Relaxed structures from a DFT study of Mn on Ru's site at the prismatic ⟨a⟩ edge dislocation in Ru (P63/mmc)

They can include metastable forms and reference structures, such as a clean host or a free molecule. Learned potentials proposed many of the starting structures, and made any amorphous part.

The defect in the dipole's cell (MnRu647), relaxed in PBEsol with the first 420 atoms held:
648
Lattice="36.5623 0 0 1.2785 27.9945 0 0 0 8.4954" pbc="T T T"
Ru 21.99 1.262 0.001
Ru 30.333 1.317 0.001
Ru 19.19 1.385 0.001
Ru 33.139 1.44 0.001
Ru 16.396 1.511 0.001
Ru 13.59 1.647 0.001
Ru 35.95 1.571 0.001
Ru 2.203 1.706 0.001
Ru 5.069 1.844 0.001
Ru 10.767 1.772 0.001
Ru 7.897 1.909 0.001
Ru 26.142 3.534 0.001
Ru 20.654 3.629 0.001
Ru 23.401 3.554 0.001
Ru 28.887 3.576 0.001
Ru 17.89 3.741 0.001
Ru 31.65 3.666 0.001
Ru 34.426 3.784 0.001
Ru 0.657 3.914 0.001
Ru 15.121 3.865 0.001
Ru 12.313 3.998 0.001
Ru 3.474 4.056 0.001
Ru 9.509 4.143 0.001
Ru 6.395 4.243 0.001
Ru 22.066 5.915 0.001
Ru 24.777 5.869 0.001
Ru 27.488 5.876 0.001
Ru 30.207 5.932 0.001
Ru 19.352 6 0.001
Ru 32.933 6.026 0.001
Ru 16.627 6.112 0.001
Ru 35.669 6.143 0.001
Ru 13.882 6.231 0.001
Ru 1.887 6.271 0.001
Ru 4.671 6.44 0
Ru 8.126 6.424 0.002
Ru 11.076 6.373 0.001
Ru 23.445 8.224 0.001
Ru 26.122 8.202 0.002
Ru 28.802 8.229 0.001
Ru 20.774 8.295 0.001
Ru 31.477 8.304 0.001
Ru 18.115 8.397 0.001
Ru 34.137 8.417 0.001
Ru 15.479 8.521 0.001
Ru 36.764 8.554 0.001
Ru 2.775 8.739 0.001
Ru 12.884 8.674 0.001
Ru 5.314 8.927 0
Ru 10.343 8.872 0.001
Ru 7.816 8.973 0
Ru 16.89 10.828 0.001
Ru 35.343 10.842 0.001
Ru 1.378 11.002 0.001
Ru 14.286 10.968 0.001
Ru 11.699 11.111 0
Ru 3.963 11.15 0
Ru 9.12 11.232 0
Ru 6.54 11.268 0
Ru 15.657 13.281 0.001
Ru 36.562 13.297 0.001
Ru 2.6 13.446 0.001
Ru 13.059 13.422 0.001
Ru 10.453 13.534 0
Ru 5.211 13.555 0
Ru 7.834 13.588 0
Ru 1.245 15.732 0.001
Ru 14.404 15.726 0.001
Ru 3.868 15.844 0.001
Ru 11.784 15.834 0.001
Ru 6.508 15.903 0
Ru 9.151 15.898 0
Ru 2.503 18.141 0.001
Ru 13.133 18.141 0.001
Ru 5.159 18.216 0.001
Ru 7.822 18.243 0
Ru 10.483 18.217 0.001
Ru 1.092 20.422 0.001
Ru 14.523 20.439 0.001
Ru 3.776 20.514 0.001
Ru 11.845 20.524 0.001
Ru 6.469 20.566 0.001
Ru 9.158 20.57 0.001
Ru 15.982 22.708 0.001
Ru 36.162 22.677 0.001
Ru 2.343 22.786 0.001
Ru 13.249 22.813 0.001
Ru 5.077 22.868 0.001
Ru 7.804 22.904 0.001
Ru 10.526 22.884 0.001
Ru 37.432 25.022 0.001
Ru 3.651 25.136 0.001
Ru 14.694 25.067 0.001
Ru 6.417 25.216 0.001
Ru 9.171 25.229 0.001
Ru 11.925 25.176 0.001
Ru 33.114 27.098 0.001
Ru 18.981 27.157 0.001
Ru 35.924 27.229 0.001
Ru 16.175 27.292 0.001
Ru 2.173 27.36 0.001
Ru 13.38 27.418 0.001
Ru 4.981 27.483 0.001
Ru 10.567 27.534 0.001
Ru 7.786 27.562 0.001
Ru 31.766 0.639 2.125
Ru 17.763 0.703 2.125
Ru 14.957 0.839 2.125
Ru 34.579 0.771 2.125
Ru 0.827 0.902 2.125
Ru 3.659 1.037 2.125
Ru 12.157 0.965 2.125
Ru 6.496 1.134 2.125
Ru 9.307 1.102 2.125
Ru 22.014 2.82 2.125
Ru 24.768 2.768 2.125
Ru 27.522 2.782 2.125
Ru 19.245 2.928 2.125
Ru 30.288 2.863 2.125
Ru 16.472 3.05 2.125
Ru 33.07 2.978 2.125
Ru 35.86 3.106 2.125
Ru 2.108 3.243 2.125
Ru 13.678 3.187 2.125
Ru 10.872 3.315 2.124
Ru 4.968 3.399 2.125
Ru 7.934 3.515 2.124
Ru 23.413 5.112 2.125
Ru 26.134 5.093 2.125
Ru 28.861 5.13 2.125
Ru 20.689 5.183 2.125
Ru 31.595 5.213 2.125
Ru 17.957 5.288 2.125
Ru 34.339 5.323 2.125
Ru 0.541 5.446 2.125
Ru 15.217 5.404 2.125
Ru 12.43 5.527 2.125
Ru 3.346 5.568 2.125
Ru 6.318 5.638 2.125
Ru 9.603 5.611 2.124
Ru 24.779 7.427 2.125
Ru 27.469 7.432 2.125
Ru 22.092 7.472 2.125
Ru 30.161 7.484 2.125
Ru 19.414 7.556 2.125
Ru 32.845 7.577 2.125
Ru 16.748 7.666 2.125
Ru 35.508 7.695 2.125
Ru 1.57 7.84 2.125
Ru 14.112 7.795 2.125
Ru 4.108 8.04 2.125
Ru 6.596 8.019 2.122
Ru 11.534 7.96 2.124
Ru 9.025 8.075 2.125
Ru 18.169 9.961 2.125
Ru 34.069 9.974 2.125
Ru 15.552 10.085 2.125
Ru 36.681 10.11 2.125
Ru 12.957 10.219 2.124
Ru 2.706 10.267 2.124
Ru 5.28 10.43 2.124
Ru 10.38 10.374 2.124
Ru 7.823 10.495 2.124
Ru 16.926 12.399 2.125
Ru 35.298 12.409 2.125
Ru 14.328 12.541 2.125
Ru 1.331 12.571 2.125
Ru 3.927 12.704 2.124
Ru 11.735 12.678 2.124
Ru 6.529 12.803 2.124
Ru 9.135 12.777 2.124
Ru 15.679 14.852 2.125
Ru 36.534 14.86 2.125
Ru 2.579 14.997 2.124
Ru 13.073 14.981 2.124
Ru 5.198 15.096 2.124
Ru 7.83 15.126 2.124
Ru 10.457 15.081 2.124
Ru 1.212 17.295 2.125
Ru 14.427 17.294 2.125
Ru 3.847 17.399 2.124
Ru 11.796 17.395 2.124
Ru 6.497 17.454 2.124
Ru 9.149 17.451 2.124
Ru 2.46 19.695 2.125
Ru 13.163 19.7 2.124
Ru 5.136 19.769 2.124
Ru 7.815 19.795 2.124
Ru 10.493 19.772 2.124
Ru 1.005 21.973 2.125
Ru 14.585 21.995 2.125
Ru 3.73 22.066 2.125
Ru 6.45 22.121 2.124
Ru 9.16 22.127 2.124
Ru 11.872 22.081 2.124
Ru 36.076 24.216 2.125
Ru 2.289 24.333 2.125
Ru 16.049 24.255 2.125
Ru 5.052 24.422 2.124
Ru 10.537 24.442 2.125
Ru 13.284 24.367 2.125
Ru 7.796 24.463 2.124
Ru 34.553 26.429 2.125
Ru 17.544 26.485 2.125
Ru 14.748 26.611 2.125
Ru 37.363 26.559 2.125
Ru 3.606 26.682 2.125
Ru 11.949 26.733 2.125
Ru 6.4 26.777 2.125
Ru 9.174 26.795 2.124
Ru 21.99 1.262 4.249
Ru 30.333 1.317 4.249
Ru 19.19 1.385 4.249
Ru 33.139 1.44 4.249
Ru 16.396 1.511 4.249
Ru 13.59 1.647 4.249
Ru 35.95 1.571 4.249
Ru 2.203 1.706 4.249
Ru 5.069 1.844 4.248
Ru 10.767 1.772 4.249
Ru 7.897 1.909 4.248
Ru 26.142 3.534 4.249
Ru 20.654 3.629 4.249
Ru 23.401 3.554 4.249
Ru 28.887 3.576 4.249
Ru 17.89 3.741 4.249
Ru 31.65 3.666 4.249
Ru 34.426 3.784 4.249
Ru 0.657 3.914 4.249
Ru 15.121 3.864 4.249
Ru 12.313 3.998 4.249
Ru 3.474 4.056 4.248
Ru 9.509 4.143 4.249
Ru 6.395 4.243 4.249
Ru 22.066 5.915 4.249
Ru 24.777 5.869 4.249
Ru 27.488 5.876 4.249
Ru 30.207 5.932 4.249
Ru 19.352 6 4.249
Ru 32.933 6.026 4.249
Ru 16.627 6.112 4.249
Ru 35.669 6.143 4.249
Ru 13.882 6.231 4.248
Ru 1.887 6.271 4.248
Ru 4.671 6.439 4.248
Ru 8.126 6.424 4.25
Ru 11.076 6.373 4.249
Ru 23.445 8.224 4.249
Ru 26.122 8.202 4.249
Ru 28.802 8.229 4.249
Ru 20.774 8.295 4.249
Ru 31.477 8.304 4.249
Ru 18.115 8.397 4.249
Ru 34.137 8.417 4.249
Ru 15.479 8.521 4.249
Ru 36.764 8.554 4.249
Ru 2.775 8.739 4.248
Ru 12.884 8.674 4.248
Ru 5.314 8.927 4.248
Ru 10.343 8.872 4.249
Ru 7.816 8.973 4.247
Ru 16.89 10.828 4.249
Ru 35.343 10.842 4.249
Ru 1.378 11.002 4.248
Ru 14.286 10.968 4.249
Ru 11.699 11.111 4.248
Ru 3.963 11.15 4.248
Ru 9.12 11.232 4.248
Ru 6.54 11.268 4.248
Ru 15.657 13.281 4.249
Ru 36.562 13.297 4.249
Ru 2.6 13.446 4.248
Ru 13.059 13.422 4.248
Ru 10.453 13.534 4.248
Ru 5.211 13.555 4.248
Ru 7.834 13.588 4.248
Ru 1.245 15.732 4.248
Ru 14.404 15.726 4.248
Ru 3.868 15.844 4.248
Ru 11.784 15.834 4.248
Ru 6.508 15.903 4.248
Ru 9.151 15.898 4.248
Ru 2.503 18.141 4.248
Ru 13.133 18.141 4.248
Ru 5.159 18.216 4.248
Ru 7.822 18.243 4.248
Ru 10.483 18.217 4.248
Ru 1.092 20.422 4.249
Ru 14.523 20.439 4.248
Ru 3.776 20.514 4.248
Ru 11.845 20.524 4.248
Ru 6.469 20.566 4.248
Ru 9.158 20.57 4.248
Ru 15.982 22.708 4.249
Ru 36.162 22.677 4.249
Ru 2.343 22.786 4.249
Ru 13.249 22.813 4.248
Ru 5.077 22.868 4.248
Ru 7.804 22.904 4.248
Ru 10.526 22.884 4.248
Ru 37.432 25.022 4.249
Ru 3.651 25.136 4.249
Ru 14.694 25.067 4.249
Ru 6.417 25.216 4.248
Ru 9.171 25.229 4.248
Ru 11.925 25.176 4.248
Ru 33.114 27.098 4.249
Ru 18.981 27.157 4.249
Ru 35.924 27.229 4.249
Ru 16.175 27.292 4.249
Ru 2.173 27.36 4.249
Ru 13.38 27.418 4.249
Ru 4.981 27.483 4.249
Ru 10.567 27.534 4.248
Ru 7.786 27.562 4.248
Ru 31.766 0.639 6.373
Ru 17.763 0.703 6.373
Ru 14.957 0.839 6.372
Ru 34.579 0.771 6.373
Ru 0.827 0.902 6.372
Ru 3.659 1.037 6.372
Ru 12.157 0.965 6.373
Ru 6.496 1.134 6.372
Ru 9.307 1.102 6.372
Ru 22.014 2.82 6.373
Ru 24.768 2.768 6.373
Ru 27.522 2.782 6.373
Ru 19.245 2.928 6.373
Ru 30.288 2.863 6.373
Ru 16.472 3.05 6.373
Ru 33.07 2.978 6.373
Ru 35.86 3.106 6.372
Ru 2.108 3.243 6.372
Ru 13.678 3.187 6.373
Ru 10.872 3.315 6.372
Ru 4.968 3.399 6.372
Ru 7.934 3.515 6.372
Ru 23.413 5.112 6.373
Ru 26.134 5.093 6.373
Ru 28.861 5.13 6.373
Ru 20.689 5.183 6.373
Ru 31.595 5.213 6.373
Ru 17.957 5.288 6.373
Ru 34.339 5.323 6.372
Ru 0.541 5.446 6.372
Ru 15.217 5.404 6.373
Ru 12.43 5.527 6.373
Ru 3.346 5.568 6.373
Ru 6.318 5.638 6.373
Ru 9.602 5.611 6.372
Ru 24.779 7.427 6.373
Ru 27.469 7.432 6.373
Ru 22.092 7.472 6.373
Ru 30.161 7.484 6.373
Ru 19.414 7.556 6.373
Ru 32.845 7.577 6.372
Ru 16.748 7.666 6.373
Ru 35.508 7.695 6.373
Ru 1.57 7.84 6.373
Ru 14.112 7.795 6.372
Ru 4.108 8.04 6.372
Ru 6.596 8.019 6.37
Ru 11.534 7.96 6.372
Ru 9.025 8.075 6.372
Ru 18.169 9.961 6.373
Ru 34.069 9.974 6.373
Ru 15.552 10.085 6.372
Ru 36.681 10.11 6.372
Ru 12.957 10.219 6.372
Ru 2.706 10.267 6.372
Ru 5.28 10.43 6.371
Ru 10.38 10.374 6.372
Ru 7.823 10.495 6.371
Ru 16.926 12.399 6.372
Ru 35.298 12.409 6.372
Ru 14.328 12.541 6.372
Ru 1.331 12.571 6.372
Ru 3.927 12.704 6.372
Ru 11.735 12.678 6.372
Ru 6.529 12.803 6.371
Ru 9.135 12.777 6.371
Ru 15.679 14.852 6.372
Ru 36.534 14.86 6.372
Ru 2.579 14.997 6.372
Ru 13.073 14.981 6.372
Ru 5.198 15.096 6.371
Ru 7.83 15.126 6.372
Ru 10.457 15.081 6.371
Ru 1.212 17.295 6.372
Ru 14.427 17.294 6.372
Ru 3.847 17.399 6.372
Ru 11.796 17.395 6.372
Ru 6.497 17.454 6.372
Ru 9.149 17.451 6.372
Ru 2.46 19.695 6.372
Ru 13.163 19.7 6.372
Ru 5.136 19.769 6.372
Ru 7.815 19.795 6.372
Ru 10.493 19.772 6.372
Ru 1.005 21.973 6.372
Ru 14.585 21.995 6.372
Ru 3.73 22.066 6.372
Ru 6.45 22.121 6.372
Ru 9.16 22.127 6.372
Ru 11.872 22.081 6.372
Ru 36.076 24.216 6.373
Ru 2.289 24.333 6.372
Ru 16.049 24.255 6.372
Ru 5.052 24.422 6.372
Ru 10.537 24.442 6.372
Ru 13.284 24.367 6.372
Ru 7.796 24.463 6.372
Ru 34.553 26.429 6.373
Ru 17.544 26.485 6.372
Ru 14.748 26.611 6.372
Ru 37.363 26.559 6.372
Ru 3.606 26.682 6.372
Ru 11.949 26.733 6.372
Ru 6.4 26.777 6.372
Ru 9.174 26.795 6.372
Ru 24.765 1.201 0.002
Ru 27.539 1.219 0.001
Ru 24.788 10.546 0.001
Ru 27.44 10.545 0.001
Ru 22.142 10.602 0.001
Ru 30.089 10.601 0.002
Ru 19.509 10.703 0.002
Ru 32.725 10.706 0.001
Ru 23.48 12.918 0.001
Ru 26.106 12.873 0.001
Ru 28.738 12.905 0.002
Ru 20.864 13.017 0.001
Ru 31.356 13.004 0.001
Ru 18.257 13.145 0.001
Ru 33.964 13.142 0.001
Ru 24.803 15.224 0.003
Ru 27.406 15.197 0.003
Ru 22.202 15.319 0.002
Ru 30.008 15.298 0.001
Ru 32.603 15.431 0.001
Ru 19.61 15.456 0.001
Ru 17.012 15.597 0.001
Ru 35.199 15.592 0.001
Ru 26.114 17.516 0.021
Ru 23.559 17.623 0.002
Ru 28.653 17.571 -0.001
Ru 31.225 17.737 0.002
Ru 20.984 17.778 0.003
Ru 18.388 17.911 0.001
Ru 33.813 17.89 0.001
Ru 15.77 18.034 0.001
Ru 36.428 18.025 0.001
Ru 24.923 19.892 0.009
Ru 22.414 20.041 0.009
Ru 19.832 20.201 0.002
Ru 32.359 20.161 0.003
Ru 17.193 20.329 0.002
Ru 34.987 20.304 0.001
Ru 24.334 22.367 0.005
Ru 30.598 22.431 0.002
Ru 21.508 22.469 0.002
Ru 18.723 22.591 0.001
Ru 33.397 22.553 0.002
Ru 26.011 24.472 0
Ru 28.959 24.59 0.003
Ru 23.074 24.674 0.004
Ru 20.261 24.809 0.001
Ru 31.834 24.757 0.002
Ru 17.468 24.944 0.001
Ru 34.641 24.893 0.001
Ru 24.633 26.89 0.002
Ru 27.443 26.86 0.001
Ru 21.786 27.027 0.002
Ru 30.277 26.956 0.002
Ru 27.32 19.957 0.081
Ru 26.153 0.433 2.125
Ru 23.371 0.46 2.125
Ru 28.955 0.512 2.125
Ru 20.562 0.575 2.125
Ru 23.454 9.78 2.125
Ru 26.115 9.755 2.125
Ru 28.779 9.783 2.125
Ru 20.803 9.855 2.125
Ru 31.433 9.859 2.125
Ru 24.786 12.1 2.125
Ru 27.429 12.096 2.125
Ru 22.154 12.166 2.125
Ru 30.067 12.158 2.125
Ru 19.534 12.271 2.125
Ru 32.69 12.269 2.125
Ru 26.102 14.412 2.125
Ru 28.725 14.448 2.126
Ru 23.485 14.464 2.125
Ru 20.879 14.576 2.125
Ru 31.335 14.555 2.125
Ru 18.28 14.716 2.125
Ru 33.935 14.705 2.125
Ru 27.389 16.741 2.126
Ru 24.822 16.777 2.125
Ru 22.243 16.89 2.125
Ru 29.967 16.853 2.125
Ru 19.655 17.03 2.125
Ru 32.554 17 2.125
Ru 17.049 17.168 2.125
Ru 35.153 17.159 2.125
Mn 26.107 18.984 2.124
Ru 23.645 19.133 2.125
Ru 28.583 19.064 2.126
Ru 21.067 19.322 2.125
Ru 31.145 19.267 2.125
Ru 33.727 19.446 2.125
Ru 18.466 19.475 2.125
Ru 15.825 19.598 2.125
Ru 36.359 19.583 2.125
Ru 25.778 21.463 2.123
Ru 22.859 21.628 2.125
Ru 29.28 21.552 2.126
Ru 32.051 21.73 2.125
Ru 20.057 21.764 2.125
Ru 17.311 21.883 2.125
Ru 34.832 21.856 2.125
Ru 27.523 23.732 2.125
Ru 24.457 23.838 2.125
Ru 30.464 23.942 2.126
Ru 21.626 23.996 2.125
Ru 18.821 24.13 2.125
Ru 33.281 24.086 2.125
Ru 26.044 26.079 2.125
Ru 28.864 26.146 2.125
Ru 23.177 26.216 2.125
Ru 20.35 26.348 2.125
Ru 31.737 26.292 2.125
Ru 24.765 1.201 4.249
Ru 27.539 1.22 4.249
Ru 24.788 10.546 4.249
Ru 27.44 10.545 4.249
Ru 22.142 10.602 4.249
Ru 30.089 10.601 4.249
Ru 19.509 10.703 4.249
Ru 32.725 10.706 4.249
Ru 23.48 12.918 4.25
Ru 26.106 12.873 4.249
Ru 28.738 12.905 4.249
Ru 20.864 13.017 4.249
Ru 31.356 13.004 4.249
Ru 18.257 13.145 4.249
Ru 33.964 13.142 4.249
Ru 24.803 15.224 4.248
Ru 27.406 15.197 4.248
Ru 22.202 15.319 4.249
Ru 30.008 15.298 4.25
Ru 32.603 15.431 4.249
Ru 19.61 15.456 4.249
Ru 17.012 15.597 4.249
Ru 35.199 15.592 4.249
Ru 26.114 17.516 4.23
Ru 23.559 17.623 4.249
Ru 31.225 17.737 4.249
Ru 20.984 17.778 4.248
Ru 18.388 17.911 4.249
Ru 33.814 17.89 4.249
Ru 15.77 18.034 4.249
Ru 36.428 18.025 4.249
Ru 24.923 19.893 4.24
Ru 22.414 20.041 4.242
Ru 27.321 19.957 4.171
Ru 19.832 20.201 4.248
Ru 32.359 20.161 4.247
Ru 17.193 20.329 4.248
Ru 34.987 20.304 4.248
Ru 24.337 22.367 4.247
Ru 30.598 22.43 4.248
Ru 21.508 22.468 4.248
Ru 18.723 22.591 4.249
Ru 33.397 22.553 4.249
Ru 28.959 24.59 4.247
Ru 23.074 24.674 4.247
Ru 20.261 24.809 4.249
Ru 31.834 24.757 4.249
Ru 17.468 24.944 4.248
Ru 34.641 24.893 4.249
Ru 24.633 26.89 4.249
Ru 27.443 26.86 4.249
Ru 21.786 27.027 4.248
Ru 30.277 26.956 4.249
Ru 28.653 17.571 4.252
Ru 29.815 19.963 4.251
Ru 27.619 22.335 4.253
Ru 26.011 24.472 4.252
Ru 26.153 0.433 6.373
Ru 23.372 0.46 6.373
Ru 28.956 0.513 6.373
Ru 20.561 0.576 6.373
Ru 23.453 9.78 6.373
Ru 26.115 9.755 6.373
Ru 28.779 9.783 6.373
Ru 20.804 9.855 6.373
Ru 31.433 9.859 6.373
Ru 24.786 12.101 6.373
Ru 27.43 12.097 6.373
Ru 22.153 12.164 6.373
Ru 30.068 12.157 6.373
Ru 19.534 12.271 6.373
Ru 32.69 12.269 6.373
Ru 26.103 14.413 6.373
Ru 28.725 14.446 6.373
Ru 23.485 14.465 6.373
Ru 20.878 14.575 6.373
Ru 31.335 14.556 6.373
Ru 18.28 14.715 6.373
Ru 33.935 14.704 6.373
Ru 27.392 16.732 6.373
Ru 24.821 16.77 6.373
Ru 22.241 16.887 6.373
Ru 29.969 16.856 6.373
Ru 19.654 17.03 6.373
Ru 32.554 17 6.373
Ru 17.049 17.168 6.373
Ru 35.154 17.158 6.373
Ru 26.131 19.025 6.373
Ru 23.601 19.127 6.373
Ru 28.606 19.086 6.372
Ru 21.062 19.326 6.373
Ru 31.153 19.265 6.373
Ru 33.729 19.447 6.373
Ru 18.463 19.474 6.373
Ru 15.824 19.599 6.372
Ru 36.36 19.583 6.373
Ru 22.86 21.622 6.372
Ru 25.801 21.564 6.376
Ru 29.279 21.565 6.373
Ru 32.054 21.729 6.373
Ru 20.056 21.765 6.373
Ru 17.312 21.883 6.373
Ru 34.831 21.857 6.373
Ru 27.54 23.741 6.373
Ru 24.432 23.846 6.373
Ru 30.466 23.946 6.373
Ru 21.629 23.997 6.373
Ru 18.819 24.131 6.373
Ru 33.282 24.086 6.373
Ru 26.043 26.083 6.373
Ru 28.866 26.149 6.373
Ru 23.175 26.219 6.373
Ru 20.351 26.348 6.372
Ru 31.737 26.293 6.373
Ru 29.814 19.963 8.493
Ru 27.621 22.335 8.493
